Relaxed structures: P63/mmc TaS2(0001) on I4/mcm CoSn2(110)

15 cells of TaS2(0001) on 6 of CoSn2(110), with [1-210] along [1-1-1]; the film is strained by +4.6% and −3.6% in the plane and −0.4% along its normal. The learned potential PET-MAD placed the film on the substrate, for up to three pairs of terminations. DFT then relaxed up to 6 Å on each side of the interface, with the rest of the substrate held and the rest of the film rigid, and the same atoms of each slab alone.

The interface (36 Co, 60 S, 72 Sn and 30 Ta atoms), relaxed in r2SCAN+rVV10:
198
Lattice="-10.4141 0 0 1.9651 -13.8773 0 0 0 38.4" pbc="T T F"
Sn -3.825 -13.518 7.599
Sn 1.382 -13.518 7.599
Sn -6.455 -11.918 7.602
Sn -1.248 -11.918 7.602
Sn -6.216 -8.892 7.599
Sn -1.009 -8.892 7.599
Sn -8.845 -7.292 7.602
Sn -3.638 -7.292 7.602
Sn -8.607 -4.266 7.599
Sn -3.4 -4.266 7.599
Sn -6.029 -2.666 7.602
Sn -0.822 -2.666 7.602
Sn -3.732 -10.407 9.016
Sn 1.475 -10.407 9.016
Sn -6.123 -5.781 9.016
Sn -0.916 -5.781 9.016
Sn -8.514 -1.155 9.016
Sn -3.307 -1.155 9.016
Co -7.743 -12.718 9.909
Co -2.536 -12.718 9.909
Co -6.336 -10.406 9.912
Co -1.129 -10.406 9.912
Co -4.926 -8.092 9.909
Co 0.281 -8.092 9.909
Co -8.727 -5.78 9.912
Co -3.52 -5.78 9.912
Co -7.317 -3.467 9.909
Co -2.11 -3.467 9.909
Co -5.911 -1.154 9.912
Co -0.704 -1.154 9.912
Sn -5.142 -12.72 10.536
Sn 0.065 -12.72 10.536
Sn -7.532 -8.094 10.536
Sn -2.325 -8.094 10.536
Sn -4.716 -3.468 10.536
Sn 0.491 -3.468 10.536
Sn -7.69 -11.17 12.053
Sn -2.483 -11.17 12.053
Sn -4.989 -9.644 12.053
Sn 0.218 -9.644 12.053
Sn -4.873 -6.545 12.053
Sn 0.334 -6.545 12.053
Sn -7.38 -5.019 12.053
Sn -2.173 -5.019 12.053
Sn -7.264 -1.919 12.053
Sn -2.057 -1.919 12.053
Sn -9.771 -0.393 12.053
Sn -4.564 -0.393 12.053
Sn -5.141 -12.721 13.523
Sn 0.066 -12.721 13.523
Sn -7.532 -8.095 13.523
Sn -2.325 -8.095 13.523
Sn -4.716 -3.469 13.523
Sn 0.491 -3.469 13.523
Co -7.745 -12.721 14.264
Co -2.538 -12.721 14.264
Co -6.337 -10.408 14.264
Co -1.13 -10.408 14.264
Co -4.929 -8.095 14.264
Co 0.279 -8.095 14.264
Co -8.727 -5.782 14.264
Co -3.52 -5.782 14.264
Co -7.319 -3.469 14.264
Co -2.112 -3.469 14.264
Co -5.911 -1.156 14.264
Co -0.704 -1.156 14.264
Sn -6.143 -5.767 14.945
Sn -3.733 -10.403 15.072
Sn 1.457 -10.395 15.066
Sn -0.896 -5.785 15.113
Sn -8.494 -1.182 15.102
Sn -3.312 -1.155 15.069
Sn 1.354 -13.502 16.413
Sn -6.419 -11.956 16.395
Sn -1.221 -11.928 16.441
Sn -6.294 -8.823 16.403
Sn -3.478 -4.234 16.419
Sn -0.715 -2.729 16.4
Sn -3.859 -13.516 16.465
Sn -1.062 -8.841 16.463
Sn -8.828 -7.292 16.541
Sn -3.662 -7.262 16.451
Sn -6.024 -2.69 16.559
Sn -8.524 -4.32 16.691
Sn 1.415 -10.463 18.119
Sn -3.761 -10.38 18.098
Sn -3.258 -1.077 18.098
Sn -0.931 -5.803 18.265
Sn -8.478 -1.14 18.333
Co -6.373 -10.406 18.417
Co -2.082 -3.448 18.417
Co -0.67 -1.166 18.444
Co -7.741 -12.724 18.474
Co -2.528 -12.673 18.529
Co -1.171 -10.411 18.518
Co -5.013 -8.063 18.481
Co -3.551 -5.722 18.519
Co 0.248 -8.139 18.639
Co -5.864 -1.098 18.669
Sn -6.12 -5.762 19.015
Co -8.781 -5.829 19.158
Co -7.3 -3.401 19.172
Sn -5.175 -12.597 19.365
Sn -7.566 -8.26 19.361
Sn -2.465 -8.089 19.385
Sn 0.396 -3.423 19.413
Sn -4.544 -3.341 19.371
Sn 0.132 -12.764 19.477
S -8.971 -5.977 21.549
S -0.233 -8.741 21.616
S -7.287 -3.21 21.562
S -5.611 -0.457 21.625
S -1.96 -11.53 21.651
S 1.559 -11.534 21.698
S -3.694 -8.748 21.706
S -5.505 -6.014 21.687
S -2.058 -5.98 21.655
S -2.112 -0.482 21.708
S -9.07 -0.427 21.671
S -5.414 -11.561 21.765
S -7.217 -8.772 21.804
S -3.839 -3.203 21.801
S -0.325 -3.21 21.814
Ta -3.617 -12.469 23.242
Ta -0.206 -12.429 23.245
Ta -1.933 -9.669 23.223
Ta -0.308 -6.864 23.176
Ta -8.942 -4.152 23.212
Ta -7.34 -1.32 23.19
Ta -7.171 -12.47 23.282
Ta -8.998 -9.681 23.266
Ta -5.392 -9.651 23.286
Ta -3.746 -6.861 23.255
Ta -7.222 -6.827 23.253
Ta -5.593 -4.158 23.251
Ta -2.08 -4.182 23.288
Ta -3.883 -1.265 23.267
Ta -0.331 -1.264 23.288
S -8.996 -6.009 24.735
S -7.288 -3.199 24.737
S -5.397 -11.553 24.779
S -1.932 -11.534 24.776
S 1.513 -11.546 24.805
S -7.205 -8.771 24.76
S -3.683 -8.768 24.782
S -0.263 -8.727 24.764
S -5.503 -6.008 24.805
S -2.013 -6.023 24.807
S -3.837 -3.204 24.767
S -0.321 -3.22 24.754
S -9.024 -0.456 24.821
S -5.629 -0.455 24.783
S -2.127 -0.436 24.793
S -5.359 -13.523 27.738
S -1.887 -13.523 27.738
S 1.584 -13.523 27.738
S -7.14 -10.747 27.738
S -3.669 -10.747 27.738
S -0.197 -10.747 27.738
S -8.922 -7.972 27.738
S -5.45 -7.972 27.738
S -1.979 -7.972 27.738
S -7.232 -5.196 27.738
S -3.76 -5.196 27.738
S -0.289 -5.196 27.738
S -9.013 -2.421 27.738
S -5.542 -2.421 27.738
S -2.071 -2.421 27.738
Ta -7.104 -12.63 29.277
Ta -3.633 -12.63 29.277
Ta -0.162 -12.63 29.277
Ta -8.886 -9.855 29.277
Ta -5.414 -9.855 29.277
Ta -1.943 -9.855 29.277
Ta -7.196 -7.079 29.277
Ta -3.725 -7.079 29.277
Ta -0.253 -7.079 29.277
Ta -8.978 -4.304 29.277
Ta -5.506 -4.304 29.277
Ta -2.035 -4.304 29.277
Ta -7.288 -1.528 29.277
Ta -3.816 -1.528 29.277
Ta -0.345 -1.528 29.277
S -5.362 -13.527 30.829
S -1.891 -13.527 30.829
S 1.581 -13.527 30.829
S -7.144 -10.752 30.829
S -3.672 -10.752 30.829
S -0.201 -10.752 30.829
S -8.925 -7.976 30.829
S -5.454 -7.976 30.829
S -1.982 -7.976 30.829
S -7.235 -5.201 30.829
S -3.764 -5.201 30.829
S -0.293 -5.201 30.829
S -9.017 -2.425 30.829
S -5.546 -2.425 30.829
S -2.074 -2.425 30.829

The strained slab of P63/mmc TaS2(0001) alone (60 S and 30 Ta atoms), relaxed in r2SCAN+rVV10:
90
Lattice="-10.4141 0 0 1.9651 -13.8773 0 0 0 22.4" pbc="T T F"
S -5.403 -11.517 6.638
S -1.93 -11.517 6.637
S 1.541 -11.516 6.637
S -7.184 -8.742 6.637
S -3.712 -8.742 6.637
S -0.241 -8.742 6.637
S -8.965 -5.966 6.637
S -5.494 -5.966 6.637
S -2.023 -5.966 6.638
S -7.276 -3.19 6.637
S -3.804 -3.191 6.637
S -0.332 -3.19 6.637
S -9.057 -0.415 6.637
S -5.586 -0.414 6.638
S -2.115 -0.415 6.636
Ta -7.131 -12.413 8.191
Ta -3.657 -12.41 8.19
Ta -0.183 -12.414 8.19
Ta -8.91 -9.636 8.191
Ta -5.438 -9.637 8.191
Ta -1.968 -9.637 8.19
Ta -7.22 -6.861 8.19
Ta -3.75 -6.861 8.19
Ta -0.277 -6.861 8.19
Ta -9.002 -4.086 8.19
Ta -5.531 -4.084 8.19
Ta -2.058 -4.085 8.19
Ta -7.311 -1.31 8.191
Ta -3.842 -1.311 8.19
Ta -0.37 -1.307 8.19
S -5.402 -11.517 9.729
S -1.929 -11.518 9.729
S 1.542 -11.516 9.73
S -7.182 -8.741 9.73
S -3.71 -8.741 9.729
S -0.24 -8.741 9.729
S -8.964 -5.966 9.73
S -5.493 -5.965 9.729
S -2.021 -5.965 9.729
S -7.274 -3.19 9.73
S -3.803 -3.19 9.729
S -0.331 -3.189 9.729
S -9.055 -0.415 9.73
S -5.584 -0.415 9.73
S -2.114 -0.415 9.73
S -5.359 -13.505 12.673
S -1.887 -13.505 12.673
S 1.584 -13.505 12.673
S -7.14 -10.729 12.673
S -3.669 -10.729 12.673
S -0.197 -10.729 12.673
S -8.922 -7.953 12.673
S -5.45 -7.953 12.673
S -1.979 -7.953 12.673
S -7.232 -5.178 12.673
S -3.761 -5.178 12.673
S -0.289 -5.178 12.673
S -9.014 -2.403 12.673
S -5.542 -2.403 12.673
S -2.071 -2.403 12.673
Ta -7.104 -12.612 14.212
Ta -3.633 -12.612 14.212
Ta -0.162 -12.612 14.212
Ta -8.886 -9.836 14.212
Ta -5.415 -9.836 14.212
Ta -1.943 -9.836 14.212
Ta -7.196 -7.061 14.212
Ta -3.725 -7.061 14.212
Ta -0.253 -7.061 14.212
Ta -8.978 -4.285 14.212
Ta -5.506 -4.285 14.212
Ta -2.035 -4.285 14.212
Ta -7.288 -1.51 14.212
Ta -3.817 -1.51 14.212
Ta -0.345 -1.51 14.212
S -5.362 -13.509 15.764
S -1.891 -13.509 15.764
S 1.581 -13.509 15.764
S -7.144 -10.733 15.764
S -3.672 -10.733 15.764
S -0.201 -10.733 15.764
S -8.925 -7.958 15.764
S -5.454 -7.958 15.764
S -1.982 -7.958 15.764
S -7.235 -5.183 15.764
S -3.764 -5.183 15.764
S -0.293 -5.183 15.764
S -9.017 -2.407 15.764
S -5.546 -2.407 15.764
S -2.074 -2.407 15.764

The interface (36 Co, 60 S, 72 Sn and 30 Ta atoms), relaxed in r2SCAN+rVV10:
198
Lattice="-10.4141 0 0 1.9651 -13.8773 0 0 0 38.4" pbc="T T F"
Sn -7.074 -11.546 7.071
Sn -1.867 -11.546 7.071
Sn -4.258 -6.92 7.071
Sn 0.949 -6.92 7.071
Sn -6.648 -2.294 7.071
Sn -1.441 -2.294 7.071
Sn -4.227 -10.105 7.954
Sn 0.98 -10.105 7.954
Sn -6.618 -5.479 7.954
Sn -1.411 -5.479 7.954
Sn -9.009 -0.854 7.954
Sn -3.801 -0.854 7.954
Co -7.731 -12.718 9.347
Co -2.524 -12.718 9.347
Co -6.335 -10.419 9.345
Co -1.128 -10.419 9.345
Co -4.915 -8.092 9.347
Co 0.292 -8.092 9.347
Co -8.726 -5.793 9.345
Co -3.519 -5.793 9.345
Co -7.305 -3.466 9.347
Co -2.098 -3.466 9.347
Co -5.91 -1.167 9.345
Co -0.703 -1.167 9.345
Sn -5.112 -12.735 9.647
Sn 0.095 -12.735 9.647
Sn -7.502 -8.109 9.647
Sn -2.295 -8.109 9.647
Sn -9.893 -3.483 9.647
Sn -4.686 -3.483 9.647
Sn -7.701 -11.162 11.382
Sn -2.494 -11.162 11.382
Sn -4.978 -9.651 11.409
Sn 0.229 -9.651 11.409
Sn -4.885 -6.536 11.382
Sn 0.322 -6.536 11.382
Sn -7.368 -5.026 11.409
Sn -2.161 -5.026 11.409
Sn -7.276 -1.91 11.382
Sn -2.068 -1.91 11.382
Sn -9.759 -0.4 11.409
Sn -4.552 -0.4 11.409
Sn -5.141 -12.721 12.845
Sn 0.066 -12.721 12.845
Sn -7.532 -8.095 12.845
Sn -2.325 -8.095 12.845
Sn -4.716 -3.469 12.845
Sn 0.491 -3.469 12.845
Co -7.745 -12.721 13.586
Co -2.538 -12.721 13.586
Co -6.337 -10.408 13.586
Co -1.13 -10.408 13.586
Co -4.929 -8.095 13.586
Co 0.279 -8.095 13.586
Co -8.727 -5.782 13.586
Co -3.52 -5.782 13.586
Co -7.319 -3.469 13.586
Co -2.112 -3.469 13.586
Co -5.911 -1.156 13.586
Co -0.704 -1.156 13.586
Sn -3.733 -10.408 14.326
Sn 1.474 -10.408 14.326
Sn -6.124 -5.782 14.326
Sn -0.917 -5.782 14.326
Sn -8.515 -1.156 14.326
Sn -3.308 -1.156 14.326
Sn -6.321 -8.842 15.626
Sn -3.905 -13.473 15.802
Sn 1.314 -13.498 15.815
Sn -6.38 -11.969 15.8
Sn -1.204 -11.992 15.794
Sn -1.069 -8.876 15.836
Sn -3.571 -7.389 15.783
Sn -8.83 -7.304 15.77
Sn -3.456 -4.238 15.813
Sn -5.935 -2.673 15.797
Sn -0.742 -2.716 15.821
Sn -8.659 -4.228 15.871
Sn 1.334 -10.588 17.543
Sn -0.877 -5.798 17.481
Sn -6.013 -5.619 17.504
Sn -3.833 -10.38 17.594
Sn -3.303 -1.134 17.648
Co -6.469 -10.26 17.71
Co -5.133 -8.078 17.711
Sn -8.496 -1.16 17.657
Co -7.715 -12.711 17.84
Co -1.185 -10.468 17.846
Co -3.495 -5.895 17.814
Co -2.572 -12.703 17.856
Co 0.383 -8.169 17.928
Co -2.093 -3.515 17.851
Co -7.243 -3.426 17.858
Co -0.7 -1.161 17.875
Co -5.892 -1.122 17.881
Co -8.601 -5.883 17.964
Sn -7.451 -8.162 18.645
Sn -4.21 -13.287 19.635
Sn -1.437 -8.841 19.64
Sn -1.09 -12.123 19.742
Sn -6.421 -11.594 19.712
Sn -3.922 -7.549 19.717
Sn -5.582 -2.78 19.65
Sn 1.373 -13.442 19.774
Sn -3.372 -4.444 19.782
Sn -8.56 -4.016 19.806
Sn -0.688 -2.782 19.757
Sn 0.716 -6.798 20.095
S -1.378 -13.488 22.244
S -6.607 -10.739 22.181
S -3.114 -10.685 22.172
S 0.331 -10.67 22.193
S -8.428 -7.882 22.211
S -4.858 -7.883 22.178
S -6.736 -5.109 22.203
S -8.3 -13.498 22.257
S -4.767 -13.505 22.295
S -1.417 -7.916 22.322
S -3.197 -5.126 22.279
S 0.234 -5.139 22.335
S -8.469 -2.393 22.278
S -1.507 -2.38 22.268
S -5.059 -2.345 22.299
Ta -6.615 -8.811 23.707
Ta -8.365 -11.556 23.76
Ta -4.813 -11.554 23.767
Ta -1.387 -11.575 23.786
Ta -3.169 -8.853 23.794
Ta 0.323 -8.855 23.824
Ta -8.38 -6.018 23.833
Ta -5.003 -6.021 23.766
Ta -3.277 -3.23 23.817
Ta -8.503 -0.517 23.825
Ta -1.602 -0.482 23.806
Ta -1.461 -6.03 23.877
Ta -6.753 -3.283 23.851
Ta 0.243 -3.252 23.873
Ta -5.007 -0.486 23.864
S -8.293 -13.454 25.297
S -4.827 -13.443 25.331
S -6.598 -10.69 25.251
S -3.123 -10.705 25.332
S 0.344 -10.716 25.337
S -8.337 -7.945 25.294
S -4.927 -7.924 25.27
S -3.259 -5.147 25.319
S -1.539 -2.363 25.346
S -1.333 -13.437 25.356
S -1.442 -7.946 25.357
S -6.678 -5.162 25.366
S 0.271 -5.166 25.395
S -8.464 -2.357 25.399
S -5.013 -2.376 25.373
S -6.548 -12.68 28.29
S -3.077 -12.68 28.29
S 0.394 -12.68 28.29
S -8.33 -9.905 28.29
S -4.859 -9.905 28.29
S -1.387 -9.905 28.29
S -6.64 -7.129 28.29
S -3.169 -7.129 28.29
S 0.302 -7.129 28.29
S -8.422 -4.354 28.29
S -4.95 -4.354 28.29
S -1.479 -4.354 28.29
S -6.732 -1.579 28.29
S -3.261 -1.579 28.29
S 0.211 -1.579 28.29
Ta -8.294 -11.788 29.829
Ta -4.823 -11.788 29.829
Ta -1.351 -11.788 29.829
Ta -6.604 -9.012 29.829
Ta -3.133 -9.012 29.829
Ta 0.338 -9.012 29.829
Ta -8.386 -6.237 29.829
Ta -4.915 -6.237 29.829
Ta -1.443 -6.237 29.829
Ta -6.696 -3.461 29.829
Ta -3.225 -3.461 29.829
Ta 0.247 -3.461 29.829
Ta -8.478 -0.686 29.829
Ta -5.006 -0.686 29.829
Ta -1.535 -0.686 29.829
S -6.552 -12.685 31.381
S -3.081 -12.685 31.381
S 0.391 -12.685 31.381
S -8.334 -9.909 31.381
S -4.862 -9.909 31.381
S -1.391 -9.909 31.381
S -6.644 -7.134 31.381
S -3.172 -7.134 31.381
S 0.299 -7.134 31.381
S -8.425 -4.359 31.381
S -4.954 -4.359 31.381
S -1.483 -4.359 31.381
S -6.736 -1.583 31.381
S -3.264 -1.583 31.381
S 0.207 -1.583 31.381

The interface (36 Co, 60 S, 72 Sn and 30 Ta atoms), relaxed in r2SCAN+rVV10:
198
Lattice="-10.4141 0 0 1.9651 -13.8773 0 0 0 38.4" pbc="T T F"
Sn -5.148 -12.718 7.302
Sn 0.059 -12.718 7.302
Sn -7.539 -8.093 7.302
Sn -2.332 -8.093 7.302
Sn -4.723 -3.467 7.302
Sn 0.484 -3.467 7.302
Co -7.751 -12.724 8.247
Co -2.544 -12.724 8.247
Co -6.337 -10.408 8.246
Co -1.13 -10.408 8.246
Co -4.934 -8.098 8.247
Co 0.273 -8.098 8.247
Co -8.727 -5.782 8.246
Co -3.52 -5.782 8.246
Co -7.325 -3.472 8.247
Co -2.118 -3.472 8.247
Co -5.911 -1.156 8.246
Co -0.704 -1.156 8.246
Sn -3.733 -10.407 8.563
Sn 1.474 -10.407 8.563
Sn -6.124 -5.782 8.563
Sn -0.917 -5.782 8.563
Sn -8.515 -1.156 8.563
Sn -3.308 -1.156 8.563
Sn -3.881 -13.489 10.306
Sn 1.326 -13.489 10.306
Sn -6.407 -11.952 10.304
Sn -1.2 -11.952 10.304
Sn -6.272 -8.863 10.306
Sn -1.065 -8.863 10.306
Sn -8.798 -7.326 10.304
Sn -3.591 -7.326 10.304
Sn -8.663 -4.238 10.306
Sn -3.456 -4.238 10.306
Sn -5.982 -2.7 10.304
Sn -0.775 -2.7 10.304
Sn -3.733 -10.408 11.674
Sn 1.473 -10.408 11.674
Sn -6.124 -5.782 11.674
Sn -0.917 -5.782 11.674
Sn -8.515 -1.156 11.674
Sn -3.308 -1.156 11.674
Co -7.745 -12.721 12.483
Co -2.538 -12.721 12.483
Co -6.337 -10.408 12.483
Co -1.13 -10.408 12.483
Co -4.929 -8.095 12.483
Co 0.279 -8.095 12.483
Co -8.727 -5.782 12.483
Co -3.52 -5.782 12.483
Co -7.319 -3.469 12.483
Co -2.112 -3.469 12.483
Co -5.911 -1.156 12.483
Co -0.704 -1.156 12.483
Sn -5.141 -12.721 13.224
Sn 0.066 -12.721 13.224
Sn -7.532 -8.095 13.224
Sn -2.325 -8.095 13.224
Sn -4.716 -3.469 13.224
Sn 0.491 -3.469 13.224
Sn -7.674 -11.171 14.694
Sn -2.473 -11.167 14.693
Sn -4.993 -9.633 14.698
Sn 0.213 -9.641 14.694
Sn -4.863 -6.555 14.696
Sn 0.339 -6.555 14.694
Sn -7.381 -5.019 14.692
Sn -2.184 -5.024 14.692
Sn -7.252 -1.916 14.684
Sn -2.048 -1.932 14.694
Sn -9.78 -0.382 14.691
Sn -4.567 -0.393 14.687
Sn -5.13 -12.707 16.229
Sn 0.062 -12.716 16.233
Sn -7.537 -8.083 16.238
Sn -2.321 -8.111 16.238
Sn -4.726 -3.474 16.235
Sn 0.49 -3.482 16.228
Co -2.547 -12.72 16.832
Co -7.311 -3.459 16.834
Co -7.731 -12.71 16.868
Co -6.337 -10.383 16.879
Co -1.134 -10.409 16.882
Co -4.918 -8.095 16.885
Co 0.267 -8.097 16.869
Co -8.721 -5.786 16.863
Co -3.525 -5.803 16.877
Co -2.129 -3.493 16.863
Co -5.908 -1.151 16.868
Co -0.71 -1.161 16.868
Sn -3.716 -10.428 17.725
Sn 1.467 -10.401 17.691
Sn -6.144 -5.762 17.72
Sn -0.909 -5.798 17.695
Sn -8.505 -1.16 17.655
Sn -3.316 -1.147 17.689
Sn 1.351 -13.506 19.131
Sn -0.799 -2.696 19.123
Sn -6.417 -11.956 19.157
Sn -1.217 -11.962 19.24
Sn -6.264 -8.867 19.182
Sn -8.823 -7.285 19.244
Sn -3.592 -7.319 19.193
Sn -8.647 -4.233 19.211
Sn -3.444 -4.233 19.167
Sn -3.822 -13.508 19.251
Sn -1.004 -8.889 19.281
Sn -6.04 -2.704 19.255
S 1.049 -9.542 22.016
S -0.727 -6.765 22.025
S -7.761 -1.221 22.009
S -4.3 -1.207 22.013
S -7.559 -12.304 22.058
S -4.109 -12.3 22.087
S -0.662 -12.303 22.093
S -2.417 -9.553 22.062
S -5.892 -9.544 22.069
S -7.683 -6.754 22.064
S -4.201 -6.777 22.056
S -9.452 -3.993 22.103
S -5.986 -3.995 22.061
S -2.508 -3.99 22.063
S -0.825 -1.234 22.053
Ta -5.836 -13.253 23.606
Ta -2.376 -13.259 23.622
Ta 1.125 -13.221 23.6
Ta -7.655 -10.424 23.602
Ta -4.138 -10.417 23.631
Ta -0.646 -10.402 23.618
Ta -5.932 -7.656 23.608
Ta -2.432 -7.661 23.605
Ta 0.998 -7.683 23.6
Ta -7.684 -4.902 23.634
Ta -4.241 -4.892 23.605
Ta -0.786 -4.927 23.616
Ta -9.467 -2.069 23.606
Ta -6.015 -2.084 23.595
Ta -2.578 -2.09 23.593
S -7.575 -12.314 25.138
S -4.121 -12.311 25.15
S -0.638 -12.313 25.133
S -5.906 -9.54 25.146
S -4.196 -6.775 25.139
S -9.466 -3.981 25.136
S -5.97 -3.978 25.145
S -2.516 -3.982 25.138
S -0.832 -1.222 25.14
S -2.413 -9.544 25.157
S 1.059 -9.539 25.167
S -7.688 -6.775 25.154
S -0.725 -6.775 25.16
S -7.754 -1.231 25.159
S -4.298 -1.229 25.164
S -5.832 -11.472 28.168
S -2.361 -11.472 28.168
S 1.11 -11.472 28.168
S -7.614 -8.697 28.168
S -4.143 -8.697 28.168
S -0.671 -8.697 28.168
S -9.396 -5.921 28.168
S -5.924 -5.921 28.168
S -2.453 -5.921 28.168
S -7.706 -3.146 28.168
S -4.234 -3.146 28.168
S -0.763 -3.146 28.168
S -9.487 -0.371 28.168
S -6.016 -0.371 28.168
S -2.545 -0.371 28.168
Ta -5.797 -13.355 29.707
Ta -2.325 -13.355 29.707
Ta 1.146 -13.355 29.707
Ta -7.578 -10.58 29.707
Ta -4.107 -10.58 29.707
Ta -0.635 -10.58 29.707
Ta -5.888 -7.804 29.707
Ta -2.417 -7.804 29.707
Ta 1.054 -7.804 29.707
Ta -7.67 -5.029 29.707
Ta -4.199 -5.029 29.707
Ta -0.727 -5.029 29.707
Ta -9.451 -2.253 29.707
Ta -5.98 -2.253 29.707
Ta -2.509 -2.253 29.707
S -5.836 -11.477 31.259
S -2.365 -11.477 31.259
S 1.107 -11.477 31.259
S -7.617 -8.701 31.259
S -4.146 -8.701 31.259
S -0.675 -8.701 31.259
S -9.399 -5.926 31.259
S -5.928 -5.926 31.259
S -2.456 -5.926 31.259
S -7.709 -3.151 31.259
S -4.238 -3.151 31.259
S -0.766 -3.151 31.259
S -9.491 -0.375 31.259
S -6.019 -0.375 31.259
S -2.548 -0.375 31.259
